Relaxed structures: Be3Ca on amorphous SiO2

The learned potential PET-MAD made the oxide and the electrode by melting and quenching. DFT then relaxed the atoms toward forces of 0.1 eV/Å.

A periodic stack of oxide and electrode (Be53Ca18O68Si34), relaxed in r2SCAN:
173
Lattice="10.5 0 0 0 10.5 0 0 0 24.1681" pbc="T T T"
Si 6.274 4.028 0.401
O 8.578 1.631 0.468
Si 3.479 4.983 0.597
O 5.065 8.677 0.601
O 2.657 3.579 0.745
O 7.631 8.947 0.744
Si 3.76 9.638 0.882
O 0.372 4.632 1.037
O 4.987 4.702 1.037
O 8.871 6.248 1.03
Si 10.493 6.208 0.977
O 0.547 1.922 1.24
O 2.542 8.656 1.262
Si 1.25 3.375 1.532
O 7.439 3.942 1.52
Si 9.576 1.365 1.708
O 2.949 6.049 1.66
O 3.904 0.221 2.09
Si 8.095 5.302 2.099
O 9.468 10.273 2.119
O 0.697 7.077 2.171
Si 2.299 7.398 2.245
Si 7.993 9.527 2.227
O 7.015 0.263 2.601
O 6.874 6.115 2.761
O 9.095 2.301 2.93
O 1.459 3.394 3.144
O 9.255 5.023 3.175
O 5.34 2.109 3.387
O 7.776 8.448 3.435
Si 4.156 0.935 3.532
O 3.009 7.763 3.654
Si 6.468 1.007 3.925
Si 7.047 7.088 4.039
O 2.766 1.387 4.227
O 5.21 0.058 4.515
Si 9.104 2.303 4.544
Si 1.571 2.477 4.472
O 5.538 7.232 4.646
Si 9.338 5.261 4.775
O 7.724 1.437 4.89
O 0.134 1.748 4.873
Si 3.866 7.189 4.942
O 0.374 5.628 5.148
O 3.255 5.639 5.106
O 8.156 6.381 5.051
O 8.959 3.737 5.301
O 1.899 3.489 5.707
Si 1.82 5.22 5.952
O 3.655 7.945 6.309
Ca 4.663 4.842 7.402
Ca 5.327 8.751 7.496
Ca 1.081 3.153 7.986
Ca 9.401 9.588 8.035
Be 8.501 6.111 8.692
Ca 1.661 6.763 8.676
Be 6.331 6.351 9.022
Be 7.637 7.918 9.293
Be 0.956 0.637 9.481
Ca 7.966 3.043 9.541
Be 9.965 5.065 9.834
Be 6.996 9.924 9.934
Be 5.552 4.55 10.012
Be 4.402 6.375 10.038
Be 3.352 4.344 10.064
Be 9.682 7.339 10.055
Ca 4.94 1.696 10.203
Be 5.738 8.045 10.212
Be 9.428 0.542 10.476
Be 2.173 2.276 10.467
Be 0.078 2.437 10.487
Be 0.288 9.327 10.528
Be 1.269 4.223 10.822
Ca 3.207 9.161 10.941
Be 8.635 9.029 10.952
Be 2.623 5.893 11.414
Be 0.967 0.683 11.547
Be 0.323 6.058 11.466
Ca 7.53 6.153 11.504
Be 4.568 5.142 11.799
Be 9.903 3.958 11.907
Be 7.829 0.32 11.99
Be 6.248 9.082 11.976
Be 9.556 1.797 12.187
Be 3.058 3.639 12.163
Be 6.021 3.733 12.199
Be 10.089 7.982 12.165
Be 4.809 7.214 12.319
Be 2.88 1.402 12.381
Be 1.089 2.687 12.414
Be 9.827 10.139 12.505
Be 8.041 3.285 12.747
Be 4.969 0.362 12.786
Be 1.261 9.314 12.884
Be 1.358 4.855 12.973
Be 1.412 7.025 13.004
Be 6.593 1.775 13.078
Be 4.575 2.351 13.206
Be 8.237 8.749 13.154
Be 3.357 5.951 13.429
Be 1.034 0.877 13.666
Be 5.619 5.619 13.747
Be 6.463 7.687 13.715
Be 6.729 10.118 13.738
Be 2.917 8.136 13.849
Be 4.822 9.097 13.839
Be 3 10.332 13.91
Be 2.521 2.74 14.086
Be 6.423 3.545 14.252
Be 4.274 4.056 14.257
Ca 9.01 5.64 14.295
Ca 8.841 1.438 14.883
Be 4.594 7.242 14.862
Ca 0.326 8.659 15.301
Be 3.636 9.103 15.626
Ca 5.337 1.139 15.839
Ca 2.16 5.464 15.899
Ca 6.997 8.683 16.209
Ca 1.93 1.01 16.497
Ca 5.84 5.128 16.629
O 6.717 0.018 17.491
Ca 3.751 8.164 18.287
O 8.967 0.874 18.583
Si 7.363 0.536 18.841
Si 6.788 7.24 18.75
O 1.345 0.932 18.87
O 6.224 5.652 18.998
O 3.976 1.473 19.177
O 6.596 1.93 19.266
Si 10.27 0.971 19.502
O 1.123 4.566 19.494
O 5.526 8.222 19.74
Si 2.618 1.059 19.958
Si 5.208 2.159 20.031
O 7.759 7.517 20.133
O 4.928 3.74 20.173
O 7.256 10.121 20.211
O 10.193 2.412 20.281
Si 5.95 4.966 20.44
O 10.337 10.205 20.487
Si 0.962 3.351 20.631
Si 1.328 5.656 20.727
O 2.863 6.147 20.712
Si 6.772 8.662 20.753
O 2.956 10.24 20.84
O 2.188 2.312 20.888
O 7.341 4.372 21.015
O 0.435 6.957 21.034
O 5.142 1.493 21.517
O 5.293 6.031 21.475
O 0.994 4.456 21.84
Si 3.829 6.49 21.977
Si 10.368 9.938 22.071
O 7.618 1.565 22.192
O 3.632 8.084 22.224
O 8.855 6.1 22.275
Si 2.855 9.505 22.308
Si 8.095 4.723 22.403
Si 10.019 7.167 22.376
O 6.547 8.593 22.377
O 9.401 8.681 22.398
O 1.282 9.36 22.557
O 10.096 0.883 22.741
Si 6.123 1.495 22.798
O 9.102 3.517 22.851
Si 8.905 1.924 23.086
O 3.417 5.625 23.274
O 6.914 4.999 23.46
O 3.403 10.321 23.599
O 6.058 0.215 23.731
O 0.397 6.862 23.711
O 5.808 2.695 23.814
Si 6.37 9.156 23.906

A periodic stack of oxide and electrode (Be53Ca18O68Si34), relaxed in r2SCAN:
173
Lattice="10.5 0 0 0 10.5 0 0 0 26.2029" pbc="T T T"
Si 6.664 8.86 0.102
O 1.562 7.394 0.192
O 6.228 7.4 0.622
O 4.619 5.312 0.911
Si 2.598 8.443 0.878
Si 4.373 3.743 1.132
O 8.485 3.76 1.164
Si 9.883 4.606 1.233
O 5.829 3.041 1.292
O 6.585 9.96 1.287
O 0.714 3.697 1.381
Si 5.108 6.707 1.539
O 3.815 7.669 1.619
Si 7.268 3.107 2.044
O 1.856 9.316 2.012
O 1.612 1.439 2.239
O 3.294 3.513 2.331
O 7.678 1.592 2.422
Si 1.737 3.031 2.445
O 9.736 5.522 2.56
Si 7.063 0.114 2.683
O 5.868 6.395 2.939
Si 1.572 0.03 3.024
O 8.163 9.62 3.307
O 6.998 3.99 3.382
O 5.84 0.216 3.748
O 0.13 10.294 3.698
O 1.242 3.489 3.914
O 9.92 7.758 3.888
Si 6.573 5.417 4.014
Si 9.529 6.203 3.982
O 2.656 0.136 4.214
Si 9.473 9.289 4.17
O 7.993 6.057 4.535
O 3.744 7.26 4.641
O 0.113 5.612 5.079
Si 1.211 4.384 5.246
O 5.432 5.205 5.177
Si 5.789 0.083 5.372
O 2.722 4.936 5.541
Si 4.005 5.896 5.545
Si 2.925 0.313 5.799
O 5.506 8.998 5.774
O 9.209 9.321 5.774
O 4.458 0.874 5.915
Si 4.094 8.224 5.929
O 7.177 0.535 6.014
O 9.656 1.317 6.307
O 2.94 9.26 6.38
O 0.674 3.506 6.456
O 1.828 1.179 6.562
Si 8.612 0.089 6.82
O 4.16 6.873 6.928
Si 0.454 1.989 7.01
Ca 10.156 7.322 7.145
O 0.269 2.063 8.593
Ca 7.029 8.611 8.937
Ca 3.029 7.385 9.176
Ca 10.176 0.008 9.591
Ca 9.046 3.769 9.782
Be 9.397 7.171 9.76
Ca 1.764 2.985 10.082
Be 0.693 5.797 10.137
Ca 4.818 0.814 10.359
Be 0.71 7.938 10.947
Be 2.427 9.77 10.889
Be 4.506 8.651 11.246
Be 6.97 2.204 11.348
Be 9.052 8.499 11.432
Be 7.496 10.096 11.429
Be 9.801 6.357 11.567
Be 8.765 1.317 11.712
Ca 3.99 5.233 11.876
Be 2.414 1.181 12.04
Ca 6.856 7.081 11.987
Be 1.426 6.297 12.134
Be 0.404 4.505 12.159
Be 2.563 8.063 12.197
Be 10.434 2.376 12.42
Be 3.492 9.957 12.728
Be 5.779 9.697 12.845
Ca 0.346 10.133 12.797
Be 7.06 0.955 12.99
Ca 7.961 4.037 13.17
Be 1.819 2.782 13.262
Be 4.351 8.053 13.381
Be 8.054 9.555 13.382
Ca 4.692 2.308 13.604
Be 1.861 4.838 13.678
Be 8.96 1.54 13.825
Be 2.778 6.697 14.163
Ca 10.076 7.251 14.22
Be 0.098 3.77 14.293
Be 2.515 8.886 14.339
Be 2.532 0.645 14.543
Be 5.151 6.227 14.607
Be 6.099 8.185 14.601
Be 4.466 9.853 14.643
Be 0.46 1.666 14.833
Be 6.603 10.278 14.753
Be 3.56 4.817 14.944
Be 7.325 6.311 14.982
Be 7.226 1.714 15.117
Be 9.027 0.055 15.419
Be 2.033 3.387 15.403
Be 1.375 5.469 15.615
Be 4.099 7.88 15.6
Be 0.96 9.899 15.572
Be 9.023 2.735 15.689
Be 9.033 5.031 15.79
Be 7.699 8.755 15.938
Be 5.224 0.851 16.024
Be 1.627 7.855 16.095
Be 3.144 9.72 16.275
Be 0.158 3.946 16.43
Ca 6.253 3.978 16.441
Be 5.586 9.313 16.52
Be 6.185 7.18 16.557
Be 7.164 0.333 16.747
Be 8.384 6.86 16.677
Be 9.905 8.732 16.909
Be 10.487 6.361 17.046
Ca 3.393 5.956 17.616
Ca 0.086 1.083 17.68
O 9.859 9.403 18.426
Ca 7.533 8.707 18.9
Ca 8.379 5.409 19.111
Si 0.972 6.231 19.058
Si 0.13 9.088 19.802
O 0.353 2.246 19.922
O 10.477 5.028 19.999
O 0.63 7.612 20.047
O 1.285 10.302 19.981
O 7.507 6.923 20.609
Si 10.333 3.62 20.703
O 8.718 3.419 20.836
Si 1.171 1.146 20.87
O 9.43 9.427 20.906
O 2.464 1.996 21.375
O 6.186 2.983 21.464
O 8.125 1.01 21.813
Si 7.737 2.563 21.819
O 5.498 7.881 22.039
Si 6.836 6.912 22.052
O 2.748 7.249 22.081
Si 9.341 10.475 22.13
O 0.252 0.782 22.167
O 0.548 3.568 22.163
O 2.918 4.613 22.339
Si 2.111 3.21 22.437
O 6.265 5.454 22.555
Si 4.096 7.856 22.82
Si 6.164 3.894 22.868
Si 2.713 6 23.165
O 7.645 3.272 23.307
O 7.807 7.445 23.267
O 3.758 9.325 23.397
O 9.071 9.757 23.523
O 2.435 2.607 23.888
O 4.986 3.457 23.866
O 4.031 6.629 23.957
O 1.502 5.825 24.224
Si 8.761 8.329 24.217
O 10.165 7.601 24.52
Si 3.88 2.534 24.608
O 4.358 1.013 24.708
Si 4.213 9.925 24.825
O 5.674 9.328 25.129
Si 0.604 6.594 25.347
O 8.125 8.685 25.665
O 3.17 9.477 25.974
O 3.632 3.119 26.069
O 10.148 5.547 26.149

A periodic stack of oxide and electrode (Be53Ca18O68Si34), relaxed in r2SCAN:
173
Lattice="10.5 0 0 0 10.5 0 0 0 27.6132" pbc="T T T"
O 5.115 2.172 0.049
Si 9.436 8.34 0.947
Si 6.543 9.606 0.983
O 3.038 0.949 1.081
O 8.016 9.04 1.213
Si 5.646 2.01 1.56
O 9.739 6.879 1.61
O 6.379 0.586 1.686
O 5.67 8.448 1.684
O 10.447 9.363 1.653
O 1.847 6.643 2.103
O 6.282 3.411 2.156
O 0.939 1.089 2.322
O 4.055 5.058 2.269
Si 2.531 1.488 2.614
O 4.301 2.317 2.573
Si 0.336 6.375 2.708
Si 10.456 10.458 2.832
Si 4.883 3.847 2.948
Si 3.17 6.253 2.963
O 0.175 4.814 3.106
O 2.044 2.974 3.23
Si 5.665 8.011 3.23
O 9.001 0.52 3.37
O 4.173 7.431 3.375
O 3.071 0.525 3.841
O 6.779 6.952 3.848
Si 0.729 3.56 3.998
O 0.083 7.219 4.073
O 5.911 9.351 4.095
O 0.622 9.793 4.146
O 9.906 2.698 4.334
O 2.541 5.824 4.361
O 4.917 4.072 4.507
Si 8.882 1.492 4.704
O 7.414 1.945 5.201
Si 3.416 0.36 5.427
O 1.309 3.927 5.499
Si 7.132 6.775 5.458
Si 10.319 7.222 5.658
Si 5.696 9.311 5.711
Si 0.504 10.14 5.702
Si 2.129 5.288 5.804
O 8.736 6.782 5.818
O 9.686 0.628 5.936
O 4.589 1.41 5.851
O 4.081 9.418 5.874
O 6.374 5.486 6.044
Si 5.056 4.527 6.052
O 1.915 0.31 6.172
O 6.356 7.944 6.264
O 0.973 6.306 6.411
O 0.059 8.694 6.374
O 6.562 10.423 6.447
Si 6.199 1.655 6.548
O 3.577 5.098 6.557
O 5.574 3.342 6.987
Ca 8.296 0.174 7.972
Ca 7.011 3.435 8.771
Ca 10.455 7.644 9.52
Ca 0.72 2.993 10.066
Ca 6.694 7.256 10.161
Be 10.272 0.093 10.49
Be 8.492 9.487 10.453
Be 8.677 1.416 10.83
Ca 6.094 0.532 11.271
Be 1.478 0.592 11.485
Ca 3.173 8.914 11.67
Ca 8.505 4.464 12.018
Be 8.904 8.145 12.105
Be 0.342 9.277 12.087
Be 10.207 1.545 12.328
Be 8.894 10.324 12.307
Ca 1.145 6.069 12.678
Ca 3.255 2.15 13.145
Be 8.158 1.745 13.174
Be 0.949 0.223 13.611
Be 0.299 3.09 13.774
Ca 6.486 8.031 13.91
Be 9.746 9.005 13.883
Be 4.612 10.069 13.897
Be 6.018 1.131 13.991
Be 6.768 3.19 14.01
Be 9.013 6.871 13.956
Be 1.315 8.601 14.129
Ca 4.681 5.14 14.303
Be 8.037 10.386 14.295
Be 3.415 8.085 14.409
Be 9.739 1.368 14.743
Be 8.746 3.321 14.716
Be 7.727 5.185 14.761
Be 10.034 5.153 14.867
Be 2.639 10.085 14.865
Be 1.775 4.094 15.132
Be 7.52 1.679 15.34
Be 0.037 7.306 15.346
Be 1.46 1.586 15.421
Be 2.125 6.388 15.387
Be 4.247 0.818 15.601
Be 5.455 2.461 15.563
Be 8.788 8.662 15.719
Be 0.345 9.968 15.701
Be 6.297 10.405 15.696
Be 10.468 3.263 15.863
Be 4.394 9.272 15.878
Be 7.035 3.646 16.11
Be 8.577 6.617 16.111
Be 2.139 8.376 16.149
Be 4.061 7.22 16.272
Be 8.64 0.187 16.407
Be 3.527 2.706 16.422
Be 6.509 5.805 16.528
Be 8.929 4.592 16.644
Be 3.111 4.853 16.669
Be 8.701 2.483 16.857
Be 0.77 5.096 16.919
Be 10.448 1.399 16.991
Be 1.58 2.898 17.138
Be 5.159 3.997 17.131
Be 2.475 6.685 17.52
Be 4.651 5.878 17.701
Ca 2.451 0.118 17.871
Ca 6.425 8.434 17.928
Be 10.233 3.348 17.966
Ca 10.318 7.921 18.083
Ca 6.387 1.355 18.189
Ca 7.372 4.786 18.944
Ca 2.692 4.223 19.301
O 7.142 10.23 19.555
Si 0.423 9.859 20.15
O 9.42 8.996 20.425
O 6.928 7.925 20.576
Si 7.838 9.376 20.693
O 0.05 0.781 20.945
O 1.619 9.224 21.202
O 4.374 8.649 21.331
O 5.181 6.098 21.461
O 2.641 6.785 21.542
Si 5.675 7.664 21.58
Si 2.808 8.392 21.836
O 3.142 4.333 22.007
O 0.88 2.996 22.06
Si 3.766 5.829 22.222
Si 0.372 1.46 22.333
O 7.623 9.851 22.269
Si 1.845 3.931 22.952
O 6.213 7.873 23.097
O 1.458 0.698 23.334
O 1.109 5.293 23.447
O 9.689 1.327 23.496
O 2.804 8.53 23.469
Si 7.046 9.166 23.633
O 3.99 6.219 23.782
O 2.364 3.181 24.276
Si 0.315 0.662 24.526
O 5.992 10.078 24.495
Si 3.35 7.499 24.598
O 8.214 8.657 24.636
O 10.161 6.903 24.891
Si 0.914 5.878 24.968
O 0.055 9.674 25.077
Si 9.622 8.367 25.373
O 2.159 6.806 25.456
O 4.341 8.311 25.583
O 0.613 1.759 25.693
Si 1.595 3.067 25.708
Si 5.071 9.755 25.808
O 0.837 4.518 25.906
O 3.937 0.38 26.172
O 2.721 2.747 26.804
O 9.551 8.232 26.968
O 6.104 9.681 27.054
Si 3.651 1.522 27.311
